Relaxed structures from a DFT study of ClF3 adsorbed on dried amorphous SiO2, with strained, exposed Si and 1.4 free OH per nm²

They can include metastable forms and reference structures, such as a clean host or a free molecule. Learned potentials proposed many of the starting structures, and made any amorphous part.

A slab (ClF3H8O58Si29), relaxed in r2SCAN+rVV10 with the first 34 atoms held:
99
Lattice="12.0481 0 0 -0.1842 12.0409 0 0 0 31" pbc="T T F"
H 6.495 8.504 5
H 1.397 2.37 5.221
H 5.891 4.253 5.189
H 11.44 11.547 5.236
O 0.269 11.591 5.618
O 0.771 2.226 5.933
O 8.161 3.645 6.092
H 10.633 4.226 6.212
Si 6.606 3.958 6.436
Si 6.571 8.685 6.449
Si 0.771 0.764 6.654
O 7.192 10.182 6.744
H 2.94 4.14 6.884
Si 9.444 3.98 7.027
O 5.941 2.668 7.147
O 7.549 7.546 7.092
O 5.076 8.57 7.086
O 2.237 0.405 7.21
O 6.488 5.182 7.481
O 9.145 0.083 7.704
O 11.695 0.874 7.784
O 9.067 5.368 7.81
O 3.884 10.753 7.875
O 9.703 2.679 7.951
Si 7.654 6.183 7.968
Si 7.948 10.878 8
Si 3.326 0.06 8.346
Si 10.2 1.178 8.301
Si 4.285 9.267 8.312
O 8.806 9.659 8.647
O 2.967 8.441 8.835
O 6.863 11.426 9.101
O 5.329 9.28 9.562
O 2.308 11.819 9.685
Si 2.975 4.295 8.351
O 3.077 5.887 8.531
Si 5.34 2.504 8.633
O 4.486 1.139 8.652
O 4.332 3.697 8.98
O 1.741 3.652 9.205
O 6.585 2.654 9.65
O 7.397 6.401 9.555
Si 2.845 7.043 9.601
O 10.462 1.076 9.869
O 1.382 6.809 10.253
Si 9.104 9.531 10.28
O 9.164 3.252 10.526
O 4.082 7.124 10.684
O 10.517 10.174 10.733
Si 7.067 11.63 10.682
O 8.113 0.945 10.847
Si 7.73 2.524 10.756
Si 1.357 3.33 10.76
O 9.011 8 10.787
Si 10.446 2.304 10.915
O 11.798 3.165 10.866
Si 7.745 7.005 11.019
Si 5.051 8.437 10.96
O 7.943 10.338 11.084
Si 2.024 0.3 11.16
O 2.079 1.942 11.224
O 6.441 7.851 11.518
O 0.307 11.919 11.492
O 5.788 11.937 11.64
O 1.731 4.651 11.671
Si 1.154 6.19 11.742
F 4.478 3.949 11.756
O 4.307 9.406 12
Si 11.329 10.771 12.015
O 7.236 2.979 12.197
O 8.064 5.89 12.152
O 10.2 1.615 12.335
O 11.694 6.158 12.327
O 2.816 11.647 12.256
O 0.214 9.569 12.57
Cl 4.575 5.353 12.713
O 1.917 7.318 12.658
Si 3.605 10.447 13.025
O 10.255 11.351 13.145
Si 9.327 0.539 13.233
Si 6.256 0.094 13.276
O 7.692 11.736 13.306
Si 1.194 8.587 13.418
Si 7.534 2.661 13.762
Si 8.267 5.716 13.781
F 4.705 6.726 13.814
Si 11.409 6.355 13.945
O 2.47 9.56 13.861
O 4.849 11.184 13.859
O 6.252 1.589 13.988
F 4.762 4.4 14.011
O 9.815 6.106 14.136
O 8.82 1.759 14.257
O 7.823 4.189 14.282
H 6.436 6.837 14.442
O 0.093 7.784 14.368
O 7.389 6.791 14.589
O 0.164 5.247 14.816
H 11.79 4.396 14.949

A slab (ClF3H8O58Si29), relaxed in r2SCAN+rVV10 with the first 34 atoms held:
99
Lattice="12.0481 0 0 -0.1842 12.0409 0 0 0 31" pbc="T T F"
H 6.495 8.504 5
H 1.397 2.37 5.221
H 5.891 4.253 5.189
H 11.44 11.547 5.236
O 0.269 11.591 5.618
O 0.771 2.226 5.933
O 8.161 3.645 6.092
H 10.633 4.226 6.212
Si 6.606 3.958 6.436
Si 6.571 8.685 6.449
Si 0.771 0.764 6.654
O 7.192 10.182 6.744
H 2.94 4.14 6.884
Si 9.444 3.98 7.027
O 5.941 2.668 7.147
O 7.549 7.546 7.092
O 5.076 8.57 7.086
O 2.237 0.405 7.21
O 6.488 5.182 7.481
O 9.145 0.083 7.704
O 11.695 0.874 7.784
O 9.067 5.368 7.81
O 3.884 10.753 7.875
O 9.703 2.679 7.951
Si 7.654 6.183 7.968
Si 7.948 10.878 8
Si 3.326 0.06 8.346
Si 10.2 1.178 8.301
Si 4.285 9.267 8.312
O 8.806 9.659 8.647
O 2.967 8.441 8.835
O 6.863 11.426 9.101
O 5.329 9.28 9.562
O 2.308 11.819 9.685
Si 2.997 4.276 8.363
O 3.073 5.871 8.532
Si 5.36 2.493 8.631
O 4.487 1.138 8.656
O 4.36 3.689 9.018
O 1.768 3.611 9.214
O 7.38 6.419 9.545
O 6.68 2.599 9.552
Si 2.869 7.036 9.602
O 10.407 1.044 9.88
Si 9.157 9.517 10.248
O 1.417 6.789 10.286
O 10.632 10.075 10.572
O 9.197 3.19 10.714
O 4.105 7.117 10.662
Si 7.105 11.611 10.69
Si 7.712 2.533 10.772
Si 1.372 3.281 10.766
O 9.023 7.995 10.776
O 11.821 3.08 10.878
O 8.071 0.959 10.979
Si 10.478 2.195 11.017
Si 7.734 7.033 10.997
Si 5.046 8.424 10.951
O 8.056 10.375 11.081
Si 2.038 0.273 11.165
O 2.114 1.909 11.252
O 6.455 7.894 11.523
O 0.327 11.869 11.462
O 1.769 4.595 11.679
O 5.826 11.798 11.673
Si 1.205 6.133 11.757
Si 11.347 10.688 11.899
O 4.288 9.357 12.022
O 6.975 3.12 12.059
O 8.049 5.911 12.118
O 11.73 6.098 12.326
O 2.826 11.619 12.268
O 10.405 1.441 12.426
O 0.263 9.501 12.475
O 1.949 7.244 12.713
Si 3.609 10.419 13.035
O 10.19 11.142 12.959
Si 6.279 0.036 13.297
Si 9.385 0.484 13.37
Si 1.204 8.546 13.379
O 7.698 11.69 13.478
Si 7.356 2.745 13.595
Si 8.219 5.732 13.732
O 6.161 1.588 13.872
O 8.698 1.946 13.932
Si 11.384 6.335 13.916
O 2.455 9.533 13.875
O 4.849 11.138 13.891
O 9.783 6.086 14.098
O 7.624 4.261 14.207
O 0.049 7.787 14.33
H 6.454 6.874 14.478
O 7.41 6.876 14.554
H 11.78 4.382 14.905
O 0.109 5.264 14.865
F 9.982 0.272 15.032
F 9.132 9.923 15.292
Cl 10.476 10.59 15.77
F 11.004 9.249 16.526

A slab (ClF3H8O58Si29), relaxed in r2SCAN+rVV10 with the first 34 atoms held:
99
Lattice="12.0481 0 0 -0.1842 12.0409 0 0 0 31" pbc="T T F"
H 6.495 8.504 5
H 1.397 2.37 5.221
H 5.891 4.253 5.189
H 11.44 11.547 5.236
O 0.269 11.591 5.618
O 0.771 2.226 5.933
O 8.161 3.645 6.092
H 10.633 4.226 6.212
Si 6.606 3.958 6.436
Si 6.571 8.685 6.449
Si 0.771 0.764 6.654
O 7.192 10.182 6.744
H 2.94 4.14 6.884
Si 9.444 3.98 7.027
O 5.941 2.668 7.147
O 7.549 7.546 7.092
O 5.076 8.57 7.086
O 2.237 0.405 7.21
O 6.488 5.182 7.481
O 9.145 0.083 7.704
O 11.695 0.874 7.784
O 9.067 5.368 7.81
O 3.884 10.753 7.875
O 9.703 2.679 7.951
Si 7.654 6.183 7.968
Si 7.948 10.878 8
Si 3.326 0.06 8.346
Si 10.2 1.178 8.301
Si 4.285 9.267 8.312
O 8.806 9.659 8.647
O 2.967 8.441 8.835
O 6.863 11.426 9.101
O 5.329 9.28 9.562
O 2.308 11.819 9.685
Si 2.982 4.294 8.356
O 3.078 5.887 8.519
O 4.485 1.141 8.65
Si 5.342 2.503 8.634
O 4.338 3.697 9.006
O 1.748 3.646 9.209
O 7.385 6.41 9.549
O 6.598 2.635 9.643
Si 2.863 7.039 9.602
O 10.456 1.075 9.87
O 1.403 6.788 10.266
Si 9.114 9.532 10.274
O 9.166 3.241 10.553
O 4.097 7.119 10.667
O 10.529 10.171 10.717
Si 7.066 11.62 10.684
Si 7.727 2.518 10.768
Si 1.371 3.324 10.767
O 9.015 8 10.781
O 8.108 0.937 10.884
Si 10.456 2.294 10.926
O 11.81 3.157 10.876
Si 7.739 7.015 11.002
Si 5.045 8.421 10.957
O 7.955 10.336 11.082
Si 2.034 0.294 11.165
O 2.092 1.934 11.227
O 6.451 7.864 11.535
O 0.317 11.911 11.499
O 5.787 11.909 11.644
O 1.778 4.631 11.681
Si 1.201 6.171 11.758
O 4.304 9.389 12.004
Si 11.336 10.761 12.007
O 8.083 5.895 12.123
O 7.196 2.99 12.192
O 10.222 1.59 12.34
O 2.833 11.642 12.254
O 11.737 6.118 12.351
O 0.208 9.549 12.559
O 1.935 7.323 12.665
Si 3.607 10.432 13.027
O 10.248 11.323 13.133
Si 9.319 0.514 13.218
Si 6.258 0.062 13.28
O 7.691 11.691 13.319
Si 1.2 8.586 13.416
Si 8.288 5.666 13.73
Si 7.511 2.646 13.751
Si 11.412 6.363 13.95
O 2.453 9.577 13.863
O 4.857 11.153 13.867
O 6.252 1.556 13.979
O 9.792 6.184 14.107
O 8.801 1.737 14.228
F 5.039 4.108 14.297
O 7.915 4.16 14.266
H 7.095 7.508 14.314
O 0.098 7.785 14.371
Cl 4.794 5.831 14.492
O 7.198 6.58 14.545
F 3.2 5.54 14.593
F 4.463 7.531 14.665
O 0.096 5.258 14.881
H 11.739 4.393 14.967

A slab (ClF3H8O58Si29), relaxed in r2SCAN+rVV10 with the first 34 atoms held:
99
Lattice="12.0481 0 0 -0.1842 12.0409 0 0 0 31" pbc="T T F"
H 6.495 8.504 5
H 1.397 2.37 5.221
H 5.891 4.253 5.189
H 11.44 11.547 5.236
O 0.269 11.591 5.618
O 0.771 2.226 5.933
O 8.161 3.645 6.092
H 10.633 4.226 6.212
Si 6.606 3.958 6.436
Si 6.571 8.685 6.449
Si 0.771 0.764 6.654
O 7.192 10.182 6.744
H 2.94 4.14 6.884
Si 9.444 3.98 7.027
O 5.941 2.668 7.147
O 7.549 7.546 7.092
O 5.076 8.57 7.086
O 2.237 0.405 7.21
O 6.488 5.182 7.481
O 9.145 0.083 7.704
O 11.695 0.874 7.784
O 9.067 5.368 7.81
O 3.884 10.753 7.875
O 9.703 2.679 7.951
Si 7.654 6.183 7.968
Si 7.948 10.878 8
Si 3.326 0.06 8.346
Si 10.2 1.178 8.301
Si 4.285 9.267 8.312
O 8.806 9.659 8.647
O 2.967 8.441 8.835
O 6.863 11.426 9.101
O 5.329 9.28 9.562
O 2.308 11.819 9.685
Si 3.002 4.277 8.363
O 3.076 5.872 8.531
Si 5.36 2.491 8.63
O 4.485 1.139 8.656
O 4.365 3.691 9.018
O 1.774 3.608 9.212
O 6.682 2.587 9.548
O 7.376 6.418 9.545
Si 2.868 7.036 9.602
O 10.406 1.047 9.881
Si 9.156 9.511 10.248
O 1.414 6.788 10.281
O 10.634 10.062 10.574
O 9.19 3.195 10.709
O 4.103 7.117 10.663
Si 7.107 11.61 10.691
Si 7.709 2.53 10.772
Si 1.371 3.284 10.762
O 9.019 7.99 10.773
O 11.819 3.093 10.862
O 8.074 0.958 10.987
Si 10.477 2.208 11.01
Si 7.729 7.03 10.998
Si 5.043 8.424 10.951
O 8.061 10.375 11.08
Si 2.035 0.272 11.164
O 2.104 1.909 11.254
O 6.453 7.895 11.522
O 0.325 11.865 11.458
O 1.768 4.597 11.677
O 5.831 11.792 11.678
Si 1.199 6.135 11.753
Si 11.339 10.689 11.897
O 4.282 9.36 12.017
O 6.961 3.118 12.052
O 8.04 5.907 12.117
O 11.725 6.098 12.322
O 2.817 11.619 12.275
O 10.413 1.466 12.425
O 0.245 9.515 12.514
O 1.942 7.251 12.705
O 10.181 11.163 12.946
Si 3.606 10.416 13.037
Si 6.281 0.03 13.303
Si 9.381 0.501 13.349
Si 1.196 8.54 13.392
O 7.704 11.696 13.487
Si 7.337 2.746 13.59
Si 8.209 5.729 13.732
O 6.151 1.584 13.871
O 8.687 1.954 13.916
Si 11.376 6.323 13.915
O 2.453 9.529 13.878
O 4.846 11.135 13.891
O 9.776 6.068 14.093
O 7.604 4.258 14.204
O 0.051 7.767 14.338
H 6.446 6.86 14.5
O 7.403 6.869 14.556
F 0.2 11.983 14.811
H 11.743 4.369 14.902
O 0.097 5.239 14.852
F 10.059 0.375 15.011
Cl 11.188 11.09 15.584
F 0.297 10.079 16.137

A slab (ClF3H8O58Si29), relaxed in r2SCAN+rVV10 with the first 34 atoms held:
99
Lattice="12.0481 0 0 -0.1842 12.0409 0 0 0 31" pbc="T T F"
H 6.495 8.504 5
H 1.397 2.37 5.221
H 5.891 4.253 5.189
H 11.44 11.547 5.236
O 0.269 11.591 5.618
O 0.771 2.226 5.933
O 8.161 3.645 6.092
H 10.633 4.226 6.212
Si 6.606 3.958 6.436
Si 6.571 8.685 6.449
Si 0.771 0.764 6.654
O 7.192 10.182 6.744
H 2.94 4.14 6.884
Si 9.444 3.98 7.027
O 5.941 2.668 7.147
O 7.549 7.546 7.092
O 5.076 8.57 7.086
O 2.237 0.405 7.21
O 6.488 5.182 7.481
O 9.145 0.083 7.704
O 11.695 0.874 7.784
O 9.067 5.368 7.81
O 3.884 10.753 7.875
O 9.703 2.679 7.951
Si 7.654 6.183 7.968
Si 7.948 10.878 8
Si 3.326 0.06 8.346
Si 10.2 1.178 8.301
Si 4.285 9.267 8.312
O 8.806 9.659 8.647
O 2.967 8.441 8.835
O 6.863 11.426 9.101
O 5.329 9.28 9.562
O 2.308 11.819 9.685
Si 2.911 4.256 8.38
Si 5.33 2.515 8.619
O 3.011 5.851 8.555
O 4.5 1.129 8.66
O 4.275 3.658 9.02
O 1.662 3.59 9.233
O 6.678 2.723 9.477
O 7.415 6.449 9.544
Si 2.889 7.037 9.618
O 10.32 1.056 9.906
Si 9.267 9.554 10.212
O 1.47 6.81 10.363
O 10.797 10.002 10.461
O 4.164 7.108 10.634
Si 7.17 11.651 10.664
Si 7.579 2.655 10.795
Si 1.297 3.235 10.803
O 9.108 3.231 10.84
O 9.062 8.061 10.778
O 7.895 1.085 10.975
O 11.753 2.948 11.047
Si 7.791 7.075 10.984
Si 5.084 8.421 10.952
O 8.301 10.565 11.042
Si 10.331 2.153 11.105
Si 2.101 0.266 11.183
O 2.119 1.898 11.256
O 6.519 7.943 11.513
O 0.397 11.833 11.49
O 1.741 4.544 11.687
O 5.934 11.618 11.704
Si 1.278 6.109 11.815
Si 11.561 10.513 11.803
O 6.644 3.296 11.929
O 4.331 9.342 12.033
O 8.167 5.962 12.083
O 0.528 9.35 12.273
O 2.926 11.633 12.268
O 11.804 6.12 12.371
O 10.044 1.373 12.517
O 2.086 7.146 12.802
O 10.423 10.879 12.917
Si 3.701 10.425 13.05
Si 6.247 12.003 13.281
Si 9.625 0.049 13.387
Si 1.358 8.5 13.386
Si 6.69 3.151 13.542
O 7.853 11.641 13.497
O 6.431 1.534 13.749
Si 8.368 5.636 13.669
O 8.025 4.041 13.934
O 2.556 9.539 13.889
O 4.958 11.143 13.906
Si 11.473 6.394 13.958
O 9.866 6.149 14.096
F 5.426 3.852 14.158
O 0.144 7.851 14.32
O 7.285 6.422 14.58
H 7.343 7.377 14.645
F 10.013 0.408 14.872
O 0.178 5.347 14.94
H 11.809 4.495 15.085
O 7.085 2.703 16.193
F 6.752 0.127 16.413
Cl 6.147 1.676 16.728
